Relaxed point defects in SnMg4Ge11Se24 (P312)

Each is one defect in a periodic cell, named by the atoms that it adds and removes. Nearby atoms may have rearranged, and its site needn't be the most stable one. Unless it was free, the lattice is the bulk crystal's, which may come from another functional.

Sn in place of one Se atom (Ge33Mg12Se71Sn4, charge +2), relaxed in r2SCAN+rVV10:
120
Lattice="9.7212 5.6125 0 0 11.2251 0 0 0 26.551" pbc="T T T"
Mg 0.068 3.703 0.025
Sn 3.306 5.579 0.032
Mg 3.31 9.314 0.021
Sn 0.065 11.192 0.029
Sn 6.547 11.189 0.035
Mg 6.549 14.928 0.027
Ge 0.061 7.459 1.213
Ge 6.537 7.46 1.212
Ge 3.301 13.066 1.211
Se 2.161 3.813 1.794
Se 5.397 5.481 1.782
Se 2.339 7.415 1.788
Se 8.816 7.413 1.787
Se 5.398 9.431 1.797
Se 2.156 11.089 1.781
Se 8.639 11.093 1.786
Se 5.578 13.024 1.79
Se 8.641 15.043 1.795
Se 1.038 2.077 4.958
Se 4.477 3.685 4.957
Se 0.912 5.554 4.977
Se 7.388 5.553 4.964
Se 4.278 7.683 4.974
Se 1.24 9.3 4.976
Se 7.721 9.3 4.968
Se 4.154 11.165 4.952
Se 7.52 13.298 4.977
Ge 3.218 5.624 5.469
Ge 9.694 5.634 5.457
Ge 6.457 11.239 5.467
Mg 3.22 1.889 6.627
Ge 6.443 3.763 6.641
Mg 6.459 7.506 6.649
Ge 3.221 9.387 6.638
Ge 9.686 9.37 6.646
Mg 9.702 13.12 6.661
Ge 3.223 5.637 7.845
Ge 9.683 5.653 7.829
Ge 6.45 11.256 7.842
Se 1.971 3.685 8.337
Se 2.142 7.681 8.341
Se 8.593 7.69 8.341
Se 2.277 11.136 8.331
Se 5.356 13.296 8.323
Se 5.534 5.515 8.357
Se 5.212 9.306 8.35
Se 8.763 11.132 8.355
Se 8.444 14.927 8.351
Se 1.137 5.78 11.34
Se 0.938 9.567 11.316
Se 0.682 1.941 11.448
Se 4.034 4.062 11.457
Se 7.486 5.765 11.509
Se 4.225 7.657 11.451
Se 4.214 11.36 11.477
Se 7.154 13.188 11.455
Se 7.31 9.732 11.599
Ge 9.452 13.215 11.939
Ge 2.962 2.045 12.073
Ge 6.42 7.693 12.46
Ge 9.613 16.757 12.816
Ge 3.162 6.047 12.917
Mg 9.6 9.727 12.93
Mg 6.191 3.906 13.141
Mg 3.055 9.475 13.119
Ge 6.159 11.405 13.197
Ge 9.505 13.255 14.316
Ge 2.893 2.036 14.457
Se 8.403 15.349 14.7
Se 4.867 5.675 14.769
Se 2.087 7.469 14.805
Ge 6.284 7.69 14.906
Se 5.018 9.76 14.858
Se 1.641 11.267 14.853
Se 8.221 11.344 14.895
Se 5.224 13.187 14.941
Se 1.415 3.8 15.055
Sn 9.138 7.452 16.087
Se 7.718 5.516 18.025
Se 4.473 7.494 18.2
Se 1.469 9.102 18.205
Se 7.909 9.172 18.247
Se 4.33 11.02 18.22
Se 1.313 1.863 18.276
Se 4.722 3.528 18.262
Se 1.102 5.375 18.281
Se 7.706 13.214 18.262
Ge 6.631 11.147 18.683
Ge 3.42 5.45 18.758
Ge 0.209 11.011 18.772
Mg 0.201 7.346 19.948
Mg 6.672 7.275 19.861
Ge 3.426 9.183 19.925
Ge 0.229 3.625 20.017
Mg 3.494 12.926 19.988
Ge 6.544 14.686 20.094
Ge 3.42 5.477 21.135
Ge 6.682 11.028 21.063
Ge 0.178 11.082 21.137
Se 5.744 5.338 21.619
Se 2.342 7.512 21.636
Se 8.797 7.511 21.589
Se 5.434 9.099 21.583
Se 2.49 10.936 21.622
Se 8.975 10.961 21.631
Se 8.653 14.743 21.639
Se 2.218 3.5 21.654
Se 5.571 13.038 21.696
Se 1.025 1.833 24.798
Se 4.428 3.808 24.813
Se 1.241 5.492 24.802
Se 7.715 5.497 24.801
Se 4.267 7.443 24.795
Se 1.189 9.429 24.804
Se 7.668 9.426 24.812
Se 4.48 11.102 24.799
Se 7.517 13.059 24.81
Ge 0.071 7.444 25.398
Ge 6.539 7.444 25.397
Ge 3.299 13.048 25.395

Ge in place of one Se atom (Ge34Mg12Se71Sn3, charge +2), relaxed in r2SCAN+rVV10:
120
Lattice="9.7212 5.6125 0 0 11.2251 0 0 0 26.551" pbc="T T T"
Mg 6.493 3.753 -0.001
Ge 3.258 1.901 1.169
Ge 6.481 7.505 1.178
Ge 9.718 13.12 1.168
Se 2.114 3.868 1.764
Se 5.338 5.53 1.763
Se 2.274 7.455 1.754
Se 8.758 7.459 1.767
Se 5.353 9.477 1.784
Se 8.58 11.145 1.762
Se 2.116 11.153 1.76
Se 5.531 13.073 1.772
Se 8.596 15.091 1.789
Se 1.176 1.898 4.823
Se 0.9 5.535 4.92
Se 4.237 7.638 4.945
Se 1.323 9.348 4.898
Se 4.468 3.627 4.985
Se 7.363 5.526 4.978
Se 7.713 9.303 5.027
Se 4.368 11.094 5.104
Se 7.517 13.257 5.103
Ge 3.216 5.573 5.473
Ge 9.66 16.797 5.474
Ge 6.599 11.222 5.941
Ge 0.16 3.532 6.255
Mg 0.088 7.665 6.478
Mg 6.369 7.478 6.627
Ge 6.424 3.725 6.717
Ge 3.264 9.387 6.66
Mg 3.304 13.006 6.677
Ge 3.15 5.619 7.854
Ge 0.025 11.216 7.864
Se 8.591 7.712 8.216
Se 1.848 3.67 8.292
Se 5.471 5.502 8.37
Se 1.971 7.587 8.369
Se 5.139 9.229 8.397
Se 2.309 11.106 8.39
Ge 6.575 11.197 8.376
Se 5.317 13.285 8.427
Se 8.476 14.884 8.378
Ge 8.928 10.175 9.603
Se 1.06 5.557 11.396
Se 7.773 5.491 11.538
Se 0.97 1.806 11.564
Se 4.269 3.95 11.575
Se 4.128 7.368 11.576
Se 7.593 9.445 11.65
Se 1.069 9.55 11.568
Se 4.551 11.155 11.635
Se 7.366 13.054 11.602
Ge 6.448 7.368 12.011
Ge 3.263 13.098 12.083
Ge 9.675 13.136 12.061
Mg 0.057 3.732 13.323
Mg 6.496 3.777 13.284
Mg 3.255 9.349 13.292
Ge 0.009 11.208 13.299
Ge 3.395 5.583 13.401
Ge 6.424 11.406 13.441
Ge 0.008 7.488 14.432
Ge 6.527 7.528 14.388
Ge 3.227 1.883 14.458
Se 2.181 3.927 14.996
Se 5.32 5.572 15.017
Se 2.31 7.353 14.964
Se 8.811 7.355 14.958
Se 5.418 9.529 14.971
Se 2.007 11.157 14.976
Se 8.483 11.171 14.977
Se 8.658 15.129 14.983
Se 5.52 13.071 15.063
Se 1.065 2.07 18.129
Se 4.498 3.68 18.136
Se 0.929 5.553 18.13
Se 7.41 5.551 18.127
Se 4.301 7.682 18.127
Se 1.26 9.291 18.127
Se 7.738 9.291 18.13
Se 4.171 11.165 18.126
Se 7.542 13.294 18.141
Ge 3.236 5.625 18.634
Ge 9.718 5.624 18.625
Ge 6.475 11.235 18.641
Mg 3.249 1.881 19.833
Ge 6.472 3.761 19.843
Mg 0.004 7.494 19.834
Mg 6.488 7.494 19.83
Ge 3.234 9.375 19.834
Ge 9.705 9.366 19.835
Ge 0 0.023 21.005
Ge 3.238 5.637 21.011
Ge 6.48 11.243 21.017
Se 1.996 3.686 21.51
Se 5.552 5.508 21.517
Se 2.157 7.674 21.517
Se 8.637 7.669 21.52
Se 5.238 9.292 21.517
Se 2.312 11.115 21.512
Se 8.795 11.112 21.517
Se 5.4 13.282 21.523
Se 8.48 14.912 21.516
Se 0.961 1.892 24.769
Se 4.375 3.863 24.776
Se 1.175 5.546 24.767
Se 7.657 5.542 24.779
Se 4.208 7.509 24.763
Se 1.139 9.484 24.783
Se 7.615 9.48 24.781
Se 4.415 11.153 24.772
Se 7.444 13.117 24.767
Ge 0.001 7.499 25.349
Ge 3.24 1.88 25.351
Ge 6.485 7.496 25.359
Sn 0.009 0.017 26.539
Mg 0.011 3.758 26.542
Sn 3.255 5.632 26.523
Mg 3.26 9.365 26.545
Sn 6.486 11.242 26.539

Se in place of one Mg atom (Ge33Mg11Se73Sn3, charge +2), relaxed in r2SCAN+rVV10:
120
Lattice="9.7212 5.6125 0 0 11.2251 0 0 0 26.551" pbc="T T T"
Mg 0.011 3.745 0.032
Sn 3.239 5.617 0.005
Mg 3.249 9.354 0.036
Sn 0.009 11.223 0.015
Sn 6.485 11.238 0.008
Mg 6.489 14.967 0.029
Ge 3.237 1.882 1.206
Ge 0.001 7.494 1.202
Ge 6.48 7.489 1.261
Se 2.107 3.852 1.811
Se 5.326 5.508 1.821
Se 2.276 7.439 1.797
Se 8.766 7.436 1.832
Se 5.345 9.471 1.84
Se 2.099 11.135 1.806
Se 8.571 11.139 1.794
Se 5.515 13.064 1.796
Se 8.595 15.075 1.815
Se 1.074 2.017 4.951
Se 4.491 3.636 4.97
Se 0.897 5.504 4.981
Se 7.403 5.536 4.977
Se 4.282 7.613 4.976
Se 1.25 9.241 4.973
Se 7.682 9.264 4.965
Se 4.151 11.144 4.952
Se 7.525 13.28 4.973
Ge 3.187 5.582 5.516
Ge 0 11.178 5.48
Ge 6.481 11.234 5.494
Ge 6.52 3.777 6.687
Mg 6.462 7.468 6.693
Ge 3.206 9.261 6.69
Ge 9.644 9.362 6.679
Se 3.274 13.06 6.691
Mg 9.704 13.074 6.668
Ge 3.257 5.599 7.898
Ge 9.69 5.633 7.863
Ge 6.456 11.172 7.871
Se 2.015 3.633 8.426
Se 5.563 5.484 8.403
Se 2.12 7.62 8.399
Se 8.615 7.662 8.386
Se 5.212 9.246 8.401
Se 2.306 11.09 8.401
Se 8.763 11.117 8.399
Se 5.374 13.245 8.413
Se 8.485 14.884 8.391
Se 0.948 1.785 11.533
Se 4.297 3.906 11.548
Se 1.269 5.53 11.509
Se 7.754 5.547 11.545
Se 4.197 7.382 11.534
Se 1.059 9.538 11.521
Se 7.53 9.533 11.547
Se 7.417 13.009 11.504
Se 4.5 11.147 11.556
Ge 0.001 7.473 12.002
Ge 6.488 7.476 12.068
Ge 3.239 13.082 12.072
Mg 0.012 3.736 13.239
Mg 3.25 9.343 13.243
Mg 6.494 14.957 13.238
Ge 3.247 5.605 13.266
Ge 9.712 5.619 13.27
Ge 6.465 11.199 13.277
Ge 0.006 7.483 14.38
Ge 6.488 7.481 14.44
Ge 3.241 13.092 14.444
Se 2.162 3.908 14.944
Se 5.249 5.53 14.94
Se 2.31 7.357 14.92
Se 8.798 7.357 14.948
Se 2.003 11.141 14.944
Se 8.493 11.155 14.922
Se 5.557 12.964 14.937
Se 8.65 15.123 14.928
Se 5.399 9.511 14.96
Se 1.058 2.06 18.163
Se 4.496 3.671 18.168
Se 0.926 5.538 18.163
Se 7.406 5.538 18.159
Se 4.296 7.672 18.161
Se 1.256 9.282 18.165
Se 7.738 9.283 18.165
Se 4.169 11.151 18.163
Se 7.536 13.284 18.164
Ge 3.233 5.615 18.664
Ge 9.713 5.614 18.658
Ge 6.475 11.226 18.665
Mg 3.243 1.873 19.858
Ge 6.47 3.75 19.858
Mg 0.004 7.485 19.86
Mg 6.484 7.485 19.856
Ge 3.227 9.358 19.856
Ge 9.709 9.358 19.858
Ge 3.236 5.624 21.039
Ge 9.714 5.625 21.033
Ge 6.478 11.234 21.043
Se 1.996 3.672 21.545
Se 5.549 5.494 21.544
Se 5.236 9.284 21.546
Se 2.307 11.105 21.54
Se 8.792 11.104 21.547
Se 5.396 13.269 21.549
Se 8.477 14.898 21.546
Se 2.154 7.66 21.553
Se 8.632 7.658 21.55
Se 0.953 1.881 24.807
Se 4.371 3.85 24.815
Se 1.169 5.527 24.798
Se 7.646 5.536 24.83
Se 4.208 7.496 24.819
Se 1.137 9.466 24.815
Se 7.615 9.459 24.834
Se 4.407 11.136 24.812
Se 7.441 13.108 24.798
Ge 3.233 1.867 25.387
Ge -0.001 7.483 25.381
Ge 6.478 7.485 25.435

Se in place of one Mg atom (Ge33Mg11Se73Sn3, charge -2), relaxed in r2SCAN+rVV10:
120
Lattice="9.7212 5.6125 0 0 11.2251 0 0 0 26.551" pbc="T T T"
Sn -0.001 0.004 0.018
Mg 0.009 3.75 0.013
Sn 3.24 5.623 0.007
Mg 3.246 9.359 0
Sn 6.484 11.236 0.014
Ge 3.236 1.886 1.194
Ge 6.478 7.499 1.225
Ge 9.72 13.117 1.196
Se 2.096 3.854 1.787
Se 5.339 5.509 1.771
Se 2.279 7.463 1.768
Se 8.76 7.458 1.8
Se 5.329 9.473 1.792
Se 2.104 11.128 1.771
Se 8.583 11.137 1.774
Se 5.516 13.079 1.772
Se 8.566 15.081 1.776
Se 1.123 1.921 4.913
Se 0.934 5.567 4.927
Se 4.352 7.556 4.918
Se 1.137 9.212 4.877
Se 7.626 9.245 4.928
Se 4.19 11.205 4.884
Se 4.435 3.627 4.956
Se 7.391 5.57 4.976
Se 7.566 13.221 4.967
Ge 3.196 5.597 5.494
Ge 6.48 11.211 5.511
Ge 9.709 16.762 5.473
Mg 0.007 7.452 6.643
Ge 3.211 9.282 6.634
Ge 6.488 3.75 6.676
Mg 6.446 7.497 6.696
Ge 9.659 9.366 6.729
Se 3.195 13.009 6.692
Ge 3.239 5.596 7.876
Ge 9.656 5.644 7.854
Ge 6.48 11.163 7.889
Se 5.534 5.518 8.396
Se 2.079 7.574 8.401
Se 8.532 7.607 8.429
Se 2.25 11.206 8.436
Se 8.768 11.207 8.446
Se 5.367 13.214 8.406
Se 8.519 14.86 8.371
Se 2.104 3.618 8.484
Se 5.299 9.247 8.462
Se 1.087 9.53 11.545
Se 7.433 13.028 11.545
Se 0.944 1.805 11.563
Se 4.318 3.904 11.575
Se 1.269 5.533 11.554
Se 7.737 5.527 11.566
Se 4.201 7.407 11.554
Se 7.572 9.52 11.567
Se 4.489 11.149 11.556
Ge 0.014 7.479 12.045
Ge 6.499 7.479 12.07
Ge 3.245 13.087 12.086
Ge 0.002 0.006 13.251
Mg 0.02 3.745 13.272
Ge 3.259 5.618 13.268
Mg 3.266 9.353 13.263
Ge 6.484 11.221 13.259
Mg 6.497 14.955 13.268
Ge 0.016 7.488 14.419
Ge 6.497 7.485 14.44
Ge 3.249 13.1 14.454
Se 2.171 3.904 14.983
Se 5.271 5.536 14.968
Se 2.316 7.377 14.959
Se 8.802 7.36 14.963
Se 5.415 9.506 14.98
Se 2.019 11.151 14.965
Se 8.514 11.16 14.967
Se 5.554 12.98 14.972
Se 8.655 15.122 14.961
Se 4.317 7.636 18.149
Se 1.223 9.27 18.143
Se 1.06 2.039 18.169
Se 4.478 3.654 18.169
Se 0.932 5.544 18.169
Se 7.404 5.541 18.166
Se 7.719 9.278 18.166
Se 4.173 11.17 18.15
Se 7.55 13.271 18.175
Ge 3.235 5.608 18.674
Ge 6.468 11.222 18.676
Ge 9.713 16.827 18.669
Ge 3.224 9.353 19.847
Ge 6.466 3.741 19.854
Mg 0.009 7.48 19.866
Mg 6.474 7.489 19.863
Ge 9.706 9.353 19.875
Mg 3.234 13.082 19.866
Ge 9.712 5.625 21.045
Ge 3.227 5.612 21.052
Ge 6.477 11.224 21.053
Se 2.021 3.652 21.576
Se 5.544 5.495 21.553
Se 2.133 7.631 21.574
Se 8.608 7.641 21.572
Se 5.26 9.278 21.579
Se 2.293 11.117 21.571
Se 8.784 11.122 21.574
Se 5.382 13.257 21.559
Se 8.486 14.891 21.557
Se 0.955 1.884 24.788
Se 4.36 3.854 24.79
Se 1.166 5.537 24.782
Se 7.645 5.544 24.793
Se 4.21 7.498 24.782
Se 1.122 9.471 24.791
Se 7.612 9.467 24.806
Se 4.407 11.15 24.784
Se 7.442 13.107 24.779
Ge 3.231 1.872 25.377
Ge 6.478 7.49 25.403
Ge 9.717 13.1 25.377
Mg 6.483 3.748 26.546

Se in place of one Mg atom (Ge33Mg11Se73Sn3, charge +1, atomic moments summing to 0.7 μB), loosely relaxed in r2SCAN+rVV10:
120
Lattice="9.7212 5.6125 0 0 11.2251 0 0 0 26.551" pbc="T T T"
Mg 0.009 3.745 0.032
Sn 3.24 5.615 0.015
Mg 3.246 9.352 0.02
Sn 0.004 11.223 0.02
Sn 6.484 11.236 0.016
Mg 6.486 14.968 0.024
Ge 3.234 1.884 1.205
Ge 6.482 7.494 1.248
Ge 9.719 13.105 1.209
Se 2.101 3.853 1.809
Se 5.331 5.512 1.807
Se 2.276 7.444 1.786
Se 8.766 7.443 1.822
Se 5.337 9.47 1.813
Se 2.1 11.128 1.785
Se 8.57 11.134 1.795
Se 5.511 13.065 1.792
Se 8.585 15.076 1.804
Se 1.09 1.969 4.9
Se 0.913 5.551 4.945
Se 7.659 9.248 4.937
Se 4.16 11.13 4.942
Se 4.472 3.637 5.024
Se 7.404 5.53 5.001
Se 4.318 7.607 4.979
Se 1.238 9.226 4.967
Se 7.524 13.264 4.994
Ge 3.171 5.601 5.525
Ge 0.007 11.17 5.481
Ge 6.482 11.209 5.496
Se 3.204 1.873 6.692
Mg 6.487 7.482 6.702
Ge 3.223 9.272 6.653
Ge 9.649 9.368 6.683
Mg 9.705 13.053 6.668
Ge 6.525 14.985 6.717
Ge 3.267 5.601 7.905
Ge 9.675 5.639 7.861
Ge 6.473 11.199 7.871
Se 5.571 5.498 8.406
Se 2.129 7.633 8.373
Se 8.589 7.631 8.421
Se 5.225 9.267 8.377
Se 2.307 11.11 8.356
Se 8.76 11.151 8.43
Se 5.389 13.261 8.423
Se 8.51 14.865 8.396
Se 2.063 3.648 8.484
Se 0.949 1.779 11.539
Se 1.267 5.533 11.523
Se 4.188 7.388 11.539
Se 1.065 9.535 11.531
Se 7.414 13.014 11.53
Se 4.308 3.903 11.56
Se 7.746 5.533 11.556
Se 7.528 9.527 11.556
Se 4.498 11.14 11.552
Ge -0.001 7.476 12.015
Ge 6.484 7.468 12.064
Ge 3.243 13.078 12.069
Mg 0.011 3.73 13.239
Mg 3.25 9.343 13.247
Ge 3.252 5.602 13.254
Ge 9.71 5.609 13.258
Ge 6.467 11.212 13.262
Mg 6.494 14.956 13.254
Ge 0.002 7.476 14.388
Ge 6.489 7.477 14.432
Ge 3.243 13.096 14.436
Se 2.161 3.906 14.945
Se 5.246 5.532 14.945
Se 2.308 7.348 14.917
Se 8.8 7.353 14.943
Se 2.001 11.148 14.939
Se 8.488 11.146 14.926
Se 5.555 12.962 14.943
Se 8.654 15.118 14.939
Se 5.407 9.51 14.952
Se 1.058 2.059 18.16
Se 4.495 3.669 18.162
Se 0.925 5.539 18.161
Se 7.406 5.538 18.157
Se 4.294 7.671 18.162
Se 1.255 9.281 18.163
Se 7.737 9.283 18.162
Se 4.167 11.153 18.161
Se 7.537 13.285 18.163
Ge 3.231 5.612 18.664
Ge 9.713 5.614 18.659
Ge 6.474 11.227 18.667
Mg 3.243 1.874 19.858
Ge 6.467 3.75 19.857
Mg 0.002 7.485 19.86
Mg 6.482 7.486 19.855
Ge 3.227 9.361 19.857
Ge 9.708 9.358 19.857
Ge 3.237 5.624 21.039
Ge 9.714 5.626 21.033
Ge 6.475 11.234 21.041
Se 1.997 3.673 21.548
Se 5.236 9.282 21.549
Se 2.306 11.107 21.546
Se 8.789 11.104 21.549
Se 8.477 14.899 21.548
Se 5.551 5.495 21.55
Se 2.152 7.658 21.556
Se 8.629 7.659 21.554
Se 5.392 13.27 21.555
Se 0.954 1.879 24.806
Se 4.367 3.852 24.812
Se 1.168 5.532 24.805
Se 7.646 5.534 24.82
Se 4.208 7.49 24.811
Se 1.128 9.468 24.809
Se 7.61 9.46 24.829
Se 4.409 11.142 24.805
Se 7.439 13.108 24.799
Ge 3.233 1.868 25.389
Ge 6.479 7.482 25.425
Ge 9.716 13.098 25.391

Se in place of one Mg atom (Ge33Mg11Se73Sn3, charge -1, atomic moments summing to 0.7 μB), relaxed in r2SCAN+rVV10:
120
Lattice="9.7212 5.6125 0 0 11.2251 0 0 0 26.551" pbc="T T T"
Mg 0.008 3.75 0.014
Sn 3.238 5.622 0.008
Sn 9.72 5.616 0.015
Mg 3.244 9.359 0.004
Sn 6.482 11.239 0.014
Ge 3.235 1.887 1.194
Ge 6.479 7.497 1.226
Ge 9.716 13.114 1.194
Se 2.095 3.856 1.786
Se 5.336 5.507 1.767
Se 2.275 7.456 1.769
Se 8.762 7.454 1.798
Se 5.331 9.473 1.792
Se 2.099 11.132 1.77
Se 8.577 11.136 1.774
Se 5.515 13.078 1.77
Se 8.565 15.081 1.771
Se 1.115 1.941 4.949
Se 4.347 7.556 4.917
Se 1.148 9.215 4.879
Se 4.194 11.196 4.883
Se 4.453 3.626 4.961
Se 0.931 5.551 4.951
Se 7.388 5.56 4.987
Se 7.649 9.253 4.954
Se 7.562 13.241 4.975
Ge 3.202 5.593 5.5
Ge 6.482 11.219 5.511
Ge 9.712 16.758 5.478
Mg 0.012 7.457 6.648
Ge 3.212 9.276 6.629
Ge 6.482 3.751 6.668
Mg 6.444 7.501 6.699
Ge 9.658 9.372 6.74
Se 3.201 12.994 6.697
Ge 3.242 5.598 7.882
Ge 9.66 5.648 7.856
Ge 6.472 11.163 7.889
Se 5.549 5.507 8.383
Se 2.087 7.582 8.401
Se 8.544 7.619 8.43
Se 2.257 11.197 8.43
Se 8.762 11.2 8.442
Se 5.364 13.225 8.397
Se 8.5 14.868 8.359
Se 2.083 3.629 8.487
Se 5.288 9.249 8.465
Se 1.078 9.531 11.549
Se 0.95 1.796 11.565
Se 4.319 3.904 11.577
Se 1.271 5.531 11.551
Se 7.745 5.531 11.573
Se 4.199 7.401 11.551
Se 7.568 9.526 11.576
Se 4.501 11.145 11.563
Se 7.424 13.024 11.553
Ge 0.011 7.475 12.041
Ge 6.496 7.478 12.071
Ge 3.25 13.084 12.086
Ge 0.003 0.007 13.256
Mg 0.024 3.741 13.27
Ge 3.257 5.616 13.26
Mg 3.263 9.348 13.26
Ge 6.485 11.218 13.259
Mg 6.498 14.96 13.272
Ge 0.017 7.489 14.413
Ge 6.495 7.483 14.441
Ge 3.25 13.096 14.454
Se 2.176 3.904 14.977
Se 5.26 5.539 14.967
Se 2.319 7.368 14.953
Se 8.801 7.357 14.963
Se 5.417 9.511 14.972
Se 2.016 11.148 14.963
Se 8.505 11.161 14.954
Se 5.559 12.967 14.964
Se 8.66 15.124 14.96
Se 1.056 2.047 18.171
Se 4.487 3.658 18.168
Se 0.93 5.537 18.17
Se 7.404 5.538 18.164
Se 4.304 7.652 18.156
Se 1.238 9.274 18.157
Se 7.727 9.277 18.165
Se 4.171 11.155 18.16
Se 7.543 13.274 18.172
Ge 3.235 5.607 18.671
Ge 9.71 5.605 18.67
Ge 6.471 11.221 18.674
Ge 6.469 3.743 19.858
Mg 0.005 7.481 19.864
Mg 6.475 7.483 19.861
Ge 3.224 9.351 19.855
Ge 9.704 9.354 19.866
Mg 3.24 13.086 19.864
Ge 3.229 5.615 21.047
Ge 9.712 5.62 21.044
Ge 6.477 11.227 21.048
Se 2.003 3.658 21.559
Se 5.543 5.492 21.552
Se 2.14 7.641 21.567
Se 8.619 7.648 21.561
Se 5.248 9.279 21.563
Se 2.299 11.109 21.559
Se 8.788 11.11 21.562
Se 5.388 13.259 21.558
Se 8.481 14.891 21.556
Se 0.953 1.882 24.786
Se 4.357 3.856 24.789
Se 1.167 5.538 24.784
Se 7.647 5.545 24.791
Se 4.209 7.496 24.788
Se 1.122 9.472 24.792
Se 7.608 9.469 24.808
Se 4.407 11.15 24.787
Se 7.441 13.105 24.774
Ge 3.23 1.872 25.377
Ge 6.479 7.489 25.404
Ge 9.714 13.101 25.376
Mg 6.483 3.747 26.543

Se in place of one Ge atom (Ge32Mg12Se73Sn3, charge +2), loosely relaxed in r2SCAN+rVV10:
120
Lattice="9.7212 5.6125 0 0 11.2251 0 0 0 26.551" pbc="T T T"
Sn 0.003 0.009 0.011
Mg 0.005 3.75 0.023
Mg 6.494 3.752 0.025
Sn 3.248 5.633 0.01
Mg 3.245 9.371 0.03
Sn 6.481 11.239 0.007
Ge 3.229 1.882 1.216
Ge 6.485 7.508 1.199
Ge 9.712 13.121 1.201
Se 2.109 3.865 1.808
Se 5.337 5.538 1.79
Se 2.266 7.466 1.798
Se 8.758 7.452 1.794
Se 5.351 9.474 1.813
Se 2.084 11.135 1.814
Se 8.57 11.145 1.789
Se 5.51 13.059 1.801
Se 8.583 15.09 1.803
Se 1.077 2.123 4.919
Se 4.49 3.725 4.914
Se 0.959 5.78 4.864
Se 7.399 5.538 4.967
Se 4.214 7.783 4.978
Se 7.748 9.276 4.965
Se 4.136 11.137 5.046
Se 7.541 13.276 4.982
Se 1.061 9.581 5.447
Ge 3.261 5.687 5.466
Ge 6.459 11.226 5.48
Ge 9.548 5.957 5.848
Ge 0.125 4.031 6.359
Mg 3.257 1.935 6.614
Ge 6.413 3.778 6.607
Mg 6.364 7.459 6.613
Ge 3.25 9.35 6.828
Mg 9.695 13.121 6.81
Ge 3.235 5.635 7.845
Se 8.926 7.1 7.898
Ge 6.506 11.198 7.859
Se 1.939 3.692 8.244
Se 8.824 10.967 8.336
Se 5.541 5.489 8.368
Se 5.337 9.225 8.418
Se 5.41 13.25 8.361
Se 2.165 7.643 8.456
Se 2.467 11.136 8.487
Se 8.386 14.743 8.498
Se 0.146 10.924 9.366
Se 0.965 1.754 11.54
Se 4.308 3.874 11.558
Se 1.27 5.465 11.56
Se 7.721 5.501 11.611
Se 4.189 7.359 11.57
Se 1.083 9.43 11.6
Se 7.558 9.492 11.562
Se 4.532 11.093 11.587
Se 7.406 12.967 11.559
Ge 6.48 7.469 12.092
Ge 3.27 13.036 12.064
Ge 9.696 12.986 12.064
Ge 3.246 5.559 13.295
Mg 3.345 9.304 13.329
Mg 9.704 9.351 13.299
Ge 6.479 11.194 13.307
Mg 6.456 14.884 13.308
Ge 9.697 16.806 13.361
Ge 0.02 7.464 14.442
Ge 3.226 13.056 14.442
Ge 6.492 7.436 14.465
Se 2.157 3.862 14.971
Se 5.25 5.496 14.979
Se 2.325 7.32 14.957
Se 8.807 7.345 14.971
Se 5.449 9.476 15.016
Se 2.013 11.091 14.955
Se 8.488 11.15 14.987
Se 5.529 12.925 14.982
Se 8.629 15.092 14.971
Se 0.923 5.547 18.149
Se 7.403 5.55 18.148
Se 4.161 11.159 18.149
Se 1.057 2.066 18.151
Se 4.491 3.674 18.155
Se 4.294 7.677 18.152
Se 1.251 9.287 18.153
Se 7.735 9.287 18.153
Se 7.53 13.29 18.151
Ge 3.229 5.62 18.655
Ge 9.71 5.621 18.65
Ge 6.468 11.231 18.654
Mg 3.24 1.88 19.855
Ge 6.461 3.758 19.855
Mg 6.48 7.492 19.853
Ge 3.222 9.366 19.855
Ge 9.704 9.368 19.856
Mg 9.72 13.104 19.851
Ge 3.232 5.632 21.032
Ge 9.709 5.634 21.027
Ge 6.474 11.243 21.031
Se 1.99 3.682 21.537
Se 5.545 5.501 21.538
Se 2.149 7.667 21.544
Se 8.63 7.669 21.544
Se 5.232 9.294 21.538
Se 2.302 11.111 21.534
Se 8.787 11.114 21.538
Se 5.392 13.279 21.544
Se 8.471 14.906 21.534
Se 0.957 1.887 24.802
Se 4.372 3.857 24.822
Se 1.173 5.536 24.808
Se 7.652 5.54 24.799
Se 4.197 7.51 24.801
Se 1.131 9.473 24.809
Se 7.611 9.477 24.81
Se 4.405 11.151 24.81
Se 7.439 13.114 24.798
Ge 3.232 1.877 25.397
Ge 6.479 7.492 25.381
Ge 9.718 13.103 25.382
